Relaxed structures: Fm-3m CaO(100) on R-3m TlErS2(0001)

7 cells of CaO(100) on 6 of TlErS2(0001), with [01-3] along [1-210]; the film is strained by +4.6% and −3.8% in the plane and +0.2% along its normal. The learned potential PET-MAD placed the film on the substrate, for up to three pairs of terminations. DFT then relaxed up to 6 Å on each side of the interface, with the rest of the substrate held and the rest of the film rigid, and the same atoms of each slab alone.

The interface (56 Ca, 18 Er, 56 O, 36 S and 18 Tl atoms), relaxed in r2SCAN+rVV10:
184
Lattice="-7.8907 0 0 -1.9727 -10.2504 0 0 0 56" pbc="T T F"
Tl -7.984 -6.885 7.268
Tl -2.065 -3.468 7.268
Tl -4.038 -0.051 7.268
S -5.955 -7.99 9.13
S -7.928 -4.573 9.13
S -2.01 -1.156 9.13
S -1.949 -7.952 9.195
S -3.921 -4.535 9.195
S -5.894 -1.118 9.195
Er -3.933 -9.101 10.636
Er -5.905 -5.684 10.636
Er -7.878 -2.268 10.636
Er -7.908 -9.117 10.712
Er -1.99 -5.7 10.712
Er -3.962 -2.284 10.712
S -5.888 -10.227 12.202
S -7.861 -6.81 12.202
S -3.978 -6.847 12.182
S -5.951 -3.43 12.182
S -1.943 -3.393 12.202
S -0.033 -0.014 12.182
Tl -5.918 -7.973 14.434
Tl -1.973 -7.973 14.434
Tl -7.891 -4.556 14.434
Tl -3.945 -4.556 14.434
Tl -5.918 -1.139 14.434
Tl -1.973 -1.139 14.434
S -7.891 -9.111 16.69
S -3.945 -9.111 16.69
S -5.918 -5.695 16.69
S -1.973 -5.695 16.69
S -7.891 -2.278 16.69
S -3.945 -2.278 16.69
Er -7.891 -6.834 18.168
Er -3.945 -6.834 18.168
Er -5.918 -3.417 18.168
Er -1.973 -3.417 18.168
Er -3.945 0 18.168
Er 0 0 18.168
S -5.918 -7.973 19.647
S -1.973 -7.973 19.647
S -7.891 -4.556 19.647
S -3.945 -4.556 19.647
S -5.918 -1.139 19.647
S -1.973 -1.139 19.647
Tl -7.891 -9.111 21.903
Tl -3.945 -9.111 21.903
Tl -5.918 -5.695 21.903
Tl -1.973 -5.695 21.903
Tl -7.891 -2.278 21.903
Tl -3.945 -2.278 21.903
S -1.997 -3.429 24.144
S -9.846 -10.232 24.161
S -7.918 -6.845 24.158
S -3.925 -6.826 24.161
S -5.9 -3.404 24.15
S -3.969 -0.01 24.152
Er -5.908 -7.966 25.618
Er -3.967 -4.562 25.635
Er -7.88 -4.537 25.613
Er -5.941 -1.148 25.65
Er -1.96 -1.13 25.619
Er -1.992 -7.984 25.655
S -7.87 -9.103 27.139
S -3.964 -9.113 27.095
S -5.935 -5.693 27.084
S -1.958 -5.676 27.14
S -7.906 -2.281 27.078
S -3.931 -2.279 27.118
Tl -7.854 -6.723 28.937
Tl -5.866 -10.175 28.989
Tl -1.986 -3.345 28.976
Ca -8.905 -10.175 31.984
O -6.517 -9.444 32.034
Ca -4.094 -8.705 32
Ca -2.42 -5.789 32.008
O -7.924 -5.05 32.038
Ca -5.518 -4.322 31.979
O -3.146 -3.596 32.036
Ca -0.697 -2.842 32.035
Ca -3.832 -1.4 32.043
O -1.448 -0.663 32.045
O -1.723 -7.983 32.055
Ca -7.199 -7.247 32.066
O -4.825 -6.52 32.057
O -6.226 -2.121 32.059
O -8.902 -10.177 34.367
Ca -6.506 -9.447 34.386
O -4.114 -8.714 34.368
Ca -1.72 -7.984 34.383
O -7.211 -7.249 34.388
Ca -4.809 -6.512 34.383
O -2.417 -5.783 34.369
Ca -7.914 -5.048 34.386
O -5.523 -4.321 34.368
Ca -3.127 -3.593 34.381
O -0.73 -2.855 34.376
Ca -6.222 -2.123 34.383
O -3.828 -1.392 34.378
Ca -1.43 -0.654 34.382
Ca -8.902 -10.177 36.771
O -6.507 -9.445 36.771
Ca -4.111 -8.713 36.771
O -1.716 -7.98 36.771
Ca -7.211 -7.248 36.771
O -4.816 -6.516 36.771
Ca -2.42 -5.784 36.771
O -7.916 -5.052 36.771
Ca -5.52 -4.32 36.771
O -3.125 -3.587 36.771
Ca -0.73 -2.855 36.771
O -6.225 -2.123 36.771
Ca -3.829 -1.391 36.771
O -1.434 -0.659 36.771
O -8.902 -10.177 39.173
Ca -6.507 -9.445 39.173
O -4.111 -8.713 39.173
Ca -1.716 -7.98 39.173
O -7.211 -7.248 39.173
Ca -4.816 -6.516 39.173
O -2.42 -5.784 39.173
Ca -7.916 -5.052 39.173
O -5.52 -4.32 39.173
Ca -3.125 -3.587 39.173
O -0.73 -2.855 39.173
Ca -6.225 -2.123 39.173
O -3.829 -1.391 39.173
Ca -1.434 -0.659 39.173
Ca -8.902 -10.177 41.575
O -6.507 -9.445 41.575
Ca -4.111 -8.713 41.575
O -1.716 -7.98 41.575
Ca -7.211 -7.248 41.575
O -4.816 -6.516 41.575
Ca -2.42 -5.784 41.575
O -7.916 -5.052 41.575
Ca -5.52 -4.32 41.575
O -3.125 -3.587 41.575
Ca -0.73 -2.855 41.575
O -6.225 -2.123 41.575
Ca -3.829 -1.391 41.575
O -1.434 -0.659 41.575
O -8.902 -10.177 43.977
Ca -6.507 -9.445 43.977
O -4.111 -8.713 43.977
Ca -1.716 -7.98 43.977
O -7.211 -7.248 43.977
Ca -4.816 -6.516 43.977
O -2.42 -5.784 43.977
Ca -7.916 -5.052 43.977
O -5.52 -4.32 43.977
Ca -3.125 -3.587 43.977
O -0.73 -2.855 43.977
Ca -6.225 -2.123 43.977
O -3.829 -1.391 43.977
Ca -1.434 -0.659 43.977
Ca -8.897 -10.175 46.368
O -6.512 -9.446 46.358
Ca -4.106 -8.711 46.368
O -1.721 -7.982 46.358
Ca -7.206 -7.247 46.368
O -4.821 -6.517 46.358
Ca -2.415 -5.782 46.368
O -7.921 -5.053 46.358
Ca -5.515 -4.318 46.368
O -3.131 -3.589 46.358
Ca -0.724 -2.854 46.368
O -6.23 -2.124 46.358
Ca -3.824 -1.389 46.368
O -1.44 -0.66 46.358
O -8.903 -10.178 48.7
Ca -6.506 -9.446 48.733
O -4.112 -8.714 48.7
Ca -1.716 -7.981 48.733
O -7.212 -7.25 48.7
Ca -4.815 -6.517 48.733
O -2.422 -5.785 48.7
Ca -7.915 -5.053 48.733
O -5.522 -4.321 48.7
Ca -3.124 -3.588 48.733
O -0.731 -2.857 48.7
Ca -6.224 -2.124 48.733
O -3.831 -1.393 48.7
Ca -1.434 -0.659 48.733

The strained slab of Fm-3m CaO(100) alone (56 Ca and 56 O atoms), relaxed in r2SCAN+rVV10:
112
Lattice="-7.8907 0 0 -1.9727 -10.2504 0 0 0 30.24" pbc="T T F"
Ca -8.909 -10.172 6.771
O -6.515 -9.441 6.792
Ca -4.119 -8.708 6.771
O -1.724 -7.976 6.792
Ca -7.218 -7.244 6.771
O -4.824 -6.512 6.792
Ca -2.428 -5.779 6.771
O -7.924 -5.048 6.792
Ca -5.528 -4.315 6.771
O -3.133 -3.583 6.792
Ca -0.737 -2.851 6.771
O -6.233 -2.119 6.792
Ca -3.837 -1.386 6.771
O -1.442 -0.654 6.792
O -8.91 -10.172 9.12
Ca -6.514 -9.44 9.131
O -4.119 -8.708 9.12
Ca -1.724 -7.976 9.131
O -7.219 -7.244 9.12
Ca -4.823 -6.511 9.131
O -2.428 -5.779 9.12
Ca -7.923 -5.047 9.131
O -5.528 -4.315 9.12
Ca -3.133 -3.583 9.131
O -0.737 -2.851 9.12
Ca -6.233 -2.118 9.131
O -3.837 -1.386 9.12
Ca -1.442 -0.654 9.131
Ca -8.909 -10.172 11.518
O -6.514 -9.44 11.518
Ca -4.119 -8.708 11.518
O -1.723 -7.976 11.518
Ca -7.219 -7.243 11.518
O -4.823 -6.511 11.518
Ca -2.428 -5.779 11.518
O -7.923 -5.047 11.518
Ca -5.528 -4.315 11.518
O -3.132 -3.583 11.518
Ca -0.737 -2.85 11.518
O -6.232 -2.118 11.518
Ca -3.837 -1.386 11.518
O -1.442 -0.654 11.518
O -8.909 -10.172 13.92
Ca -6.514 -9.44 13.92
O -4.119 -8.708 13.92
Ca -1.723 -7.976 13.92
O -7.219 -7.243 13.92
Ca -4.823 -6.511 13.92
O -2.428 -5.779 13.92
Ca -7.923 -5.047 13.92
O -5.528 -4.315 13.92
Ca -3.132 -3.583 13.92
O -0.737 -2.85 13.92
Ca -6.232 -2.118 13.92
O -3.837 -1.386 13.92
Ca -1.442 -0.654 13.92
Ca -8.909 -10.172 16.322
O -6.514 -9.44 16.322
Ca -4.119 -8.708 16.322
O -1.723 -7.976 16.322
Ca -7.219 -7.243 16.322
O -4.823 -6.511 16.322
Ca -2.428 -5.779 16.322
O -7.923 -5.047 16.322
Ca -5.528 -4.315 16.322
O -3.132 -3.583 16.322
Ca -0.737 -2.85 16.322
O -6.232 -2.118 16.322
Ca -3.837 -1.386 16.322
O -1.442 -0.654 16.322
O -8.909 -10.172 18.724
Ca -6.514 -9.44 18.724
O -4.119 -8.708 18.724
Ca -1.723 -7.976 18.724
O -7.219 -7.243 18.724
Ca -4.823 -6.511 18.724
O -2.428 -5.779 18.724
Ca -7.923 -5.047 18.724
O -5.528 -4.315 18.724
Ca -3.132 -3.583 18.724
O -0.737 -2.85 18.724
Ca -6.232 -2.118 18.724
O -3.837 -1.386 18.724
Ca -1.442 -0.654 18.724
Ca -8.904 -10.171 21.114
O -6.52 -9.441 21.104
Ca -4.113 -8.706 21.114
O -1.729 -7.977 21.104
Ca -7.213 -7.242 21.114
O -4.829 -6.512 21.104
Ca -2.422 -5.778 21.114
O -7.929 -5.048 21.104
Ca -5.522 -4.313 21.114
O -3.138 -3.584 21.104
Ca -0.732 -2.849 21.114
O -6.238 -2.119 21.104
Ca -3.832 -1.384 21.114
O -1.447 -0.655 21.104
O -8.911 -10.174 23.447
O -4.12 -8.709 23.447
O -7.22 -7.245 23.447
O -2.429 -5.781 23.447
O -5.529 -4.316 23.447
O -0.738 -2.852 23.447
O -3.838 -1.388 23.447
Ca -6.514 -9.441 23.48
Ca -1.723 -7.976 23.48
Ca -4.823 -6.512 23.48
Ca -7.923 -5.048 23.48
Ca -3.132 -3.583 23.48
Ca -6.232 -2.119 23.48
Ca -1.441 -0.655 23.48
